Relaxed structures: BaMnS2O8

One point defect at a time was put into BaMnS2O8: O vacancy (3-fold site); O interstitial; Li interstitial. The perfect cell has 36 atoms. Its lattice was held, and the atoms relaxed.

A neutral O vacancy (3-fold site) in BaMnS2O8 (P321), 36-atom cell, spin-polarized, relaxed in r2SCAN:
35
Lattice="-7.6845 -4.4366 0 0 -8.8733 0 2.5615 4.4366 7.6116" pbc="T T T"
Ba 0.007 -8.766 0.024
Ba -5.182 -8.905 0.059
O -2.542 -1.476 0.445
O -5.092 -5.837 0.48
O -0.223 -5.711 0.62
S -2.477 -1.531 1.922
S -5.035 -5.897 1.959
S -0.131 -5.814 2.141
O -2.736 -2.943 2.333
O -6.336 -9.957 2.424
O -5.388 -7.27 2.383
O -0.316 -7.31 2.405
O -3.64 -5.578 2.38
O -1.12 -1.135 2.358
O -3.5 -9.5 2.476
O -5.975 -4.908 2.517
Mn -5.136 -8.911 3.787
Mn -2.641 -4.414 3.843
Mn 0.028 0.045 3.788
O -3.929 -7.696 5.122
O -2.162 -6.018 5.144
O -1.356 -3.308 5.105
O 0.99 -3.948 5.198
O -4.706 -1.588 5.207
O 0.367 -1.596 5.169
O -1.591 0.493 5.193
O 1.207 1.175 5.234
O -4.151 -3.956 5.252
S -2.578 -7.361 5.613
S -0.017 -2.953 5.625
S -5.116 -2.917 5.702
O -2.621 -7.331 7.1
O -0.07 -2.951 7.106
O -5.108 -2.893 7.179
Ba -0.028 -0.004 7.527

A neutral O vacancy (3-fold site) in BaMnS2O8 (P321), 36-atom cell, spin-polarized, relaxed in PBEsol:
35
Lattice="-7.6718 -4.4293 0 0 -8.8586 0 2.5573 4.4293 7.5466" pbc="T T T"
Ba -7.662 -13.185 0.019
Ba -5.17 -8.896 0.056
O -5.074 -5.813 0.445
O -2.544 -1.484 0.403
O -0.249 -5.688 0.604
S -5.02 -5.886 1.931
S -2.471 -1.535 1.887
S -0.131 -5.803 2.128
O -5.362 -7.275 2.342
O -2.697 -2.961 2.3
O -1.113 -1.108 2.321
O -6.31 -9.92 2.385
O -3.516 -9.508 2.448
O -0.281 -7.318 2.375
O -3.619 -5.556 2.36
O -5.974 -4.907 2.499
Mn -5.134 -8.9 3.746
Mn -2.654 -4.397 3.816
Mn 0.027 0.048 3.754
O -3.931 -7.704 5.073
O -2.177 -5.991 5.1
O -1.36 -3.327 5.063
O 0.345 -1.577 5.13
O -4.125 -3.943 5.223
O 1.011 -3.933 5.159
O -4.718 -1.568 5.17
O -1.571 0.501 5.16
O 1.198 1.15 5.208
S -2.581 -7.346 5.573
S -0.019 -2.949 5.587
S -5.11 -2.909 5.674
O -2.635 -7.31 7.067
O -0.073 -2.949 7.075
O -5.094 -2.88 7.158
Ba -0.035 -0.011 7.461

A neutral O interstitial in BaMnS2O8 (P321), 36-atom cell, spin-polarized, relaxed in r2SCAN:
37
Lattice="-7.6845 -4.4366 0 0 -8.8733 0 2.5615 4.4366 7.6116" pbc="T T T"
Ba -0.025 -8.85 0.019
Ba -4.992 -8.887 0.077
O -2.449 -7.731 0.154
Ba -2.5 -4.343 0.171
O -4.925 -5.997 0.431
O 0.063 -5.894 0.491
O -2.465 -1.619 0.557
S -5.061 -5.888 1.897
S 0.078 -5.865 1.966
S -2.487 -1.499 2.033
O -6.392 -5.333 2.205
O -3.847 -9.933 2.421
O -6.57 -9.342 2.403
O -4.029 -4.942 2.398
O -1.496 -0.489 2.441
O -4.869 -7.213 2.511
O 0.396 -7.216 2.469
O -1.247 -5.431 2.454
O -2.187 -2.815 2.622
Mn -5.023 -8.931 3.822
Mn 0.062 0.065 3.781
Mn -2.588 -4.564 3.867
O 0.335 -1.983 4.36
O -2.152 -6.175 5.209
O 1.001 -4.162 5.203
O -4.829 -1.755 5.154
O -3.823 -7.938 5.273
O -4.012 -4.034 5.347
O -1.319 -3.506 5.311
S 0.062 -3.047 5.288
O -1.452 0.377 5.313
O 1.293 0.82 5.342
S -2.479 -7.514 5.738
S -5.067 -3.077 5.752
O 0.332 -2.345 6.675
O -2.497 -7.453 7.215
O -5.053 -2.957 7.224

A neutral O interstitial in BaMnS2O8 (P321), 36-atom cell, spin-polarized, relaxed in PBEsol:
37
Lattice="-7.6718 -4.4293 0 0 -8.8586 0 2.5573 4.4293 7.5466" pbc="T T T"
Ba -0.042 -8.834 0.018
Ba -4.97 -8.867 0.078
O -2.45 -7.77 0.157
Ba -2.499 -4.322 0.168
O -4.896 -6.003 0.398
O 0.058 -5.885 0.448
O -2.467 -1.622 0.525
S -5.048 -5.887 1.869
S 0.078 -5.859 1.93
S -2.482 -1.505 2.009
O -6.384 -5.319 2.169
O -3.846 -9.913 2.404
O -6.54 -9.339 2.372
O 0.384 -7.225 2.428
O -1.251 -5.413 2.425
O -4.007 -4.938 2.377
O -1.476 -0.499 2.419
O -4.867 -7.219 2.492
O -2.188 -2.833 2.593
Mn 0.064 0.081 3.746
Mn -5.009 -8.917 3.789
Mn -2.588 -4.564 3.833
O 0.336 -1.934 4.341
O 1.015 -4.142 5.147
O -4.834 -1.725 5.127
O -3.825 -7.934 5.236
O -2.165 -6.14 5.182
S 0.061 -3.029 5.246
O -3.986 -4.011 5.307
O -1.325 -3.502 5.255
O -1.433 0.392 5.266
O 1.287 0.813 5.299
S -2.478 -7.496 5.703
S -5.059 -3.062 5.717
O 0.314 -2.352 6.663
O -2.492 -7.446 7.187
O -5.05 -2.951 7.197

A neutral Li interstitial in BaMnS2O8 (P321), 36-atom cell, spin-polarized, relaxed in r2SCAN:
{"group": "R3", "cell": {"a": 8.873, "c": 22.835}, "sites": [["Ba", "9b", 0.0168, 0.6827, 0.334], ["Li", "3a", 0, 0, 0.9142], ["Mn", "9b", 0.0064, 0.6588, 0.8315], ["O", "3a", 0, 0, 0.0081], ["O", "3a", 0, 0, 0.3513], ["O", "3a", 0, 0, 0.6866], ["O", "9b", 0.0038, 0.336, 0.3141], ["O", "9b", 0.0361, 0.8634, 0.0942], ["O", "9b", 0.0361, 0.8632, 0.7721], ["O", "9b", 0.0398, 0.8656, 0.4366], ["O", "9b", 0.0494, 0.5177, 0.2301], ["O", "9b", 0.0564, 0.4988, 0.8915], ["O", "9b", 0.0763, 0.5231, 0.565], ["S", "3a", 0, 0, 0.0737], ["S", "3a", 0, 0, 0.4166], ["S", "3a", 0, 0, 0.752], ["S", "9b", 0.0096, 0.3372, 0.5827]]}

A neutral Li interstitial in BaMnS2O8 (P321), 36-atom cell, spin-polarized, relaxed in PBEsol:
{"group": "R3", "cell": {"a": 8.859, "c": 22.64}, "sites": [["Ba", "9b", 0.0007, 0.6504, 0.666], ["Li", "3a", 0, 0, 0.7525], ["Mn", "9b", 0.0125, 0.6738, 0.1684], ["O", "3a", 0, 0, 0.3165], ["O", "3a", 0, 0, 0.6595], ["O", "3a", 0, 0, 0.9816], ["O", "9b", 0.0023, 0.3379, 0.6847], ["O", "9b", 0.1671, 0.3877, 0.1086], ["O", "9b", 0.1724, 0.1409, 0.5724], ["O", "9b", 0.173, 0.1404, 0.895], ["O", "9b", 0.1745, 0.1378, 0.23], ["O", "9b", 0.1855, 0.3816, 0.7695], ["O", "9b", 0.1899, 0.4074, 0.4351], ["S", "3a", 0, 0, 0.2503], ["S", "3a", 0, 0, 0.5931], ["S", "3a", 0, 0, 0.9154], ["S", "9b", 0.0031, 0.3421, 0.417]]}
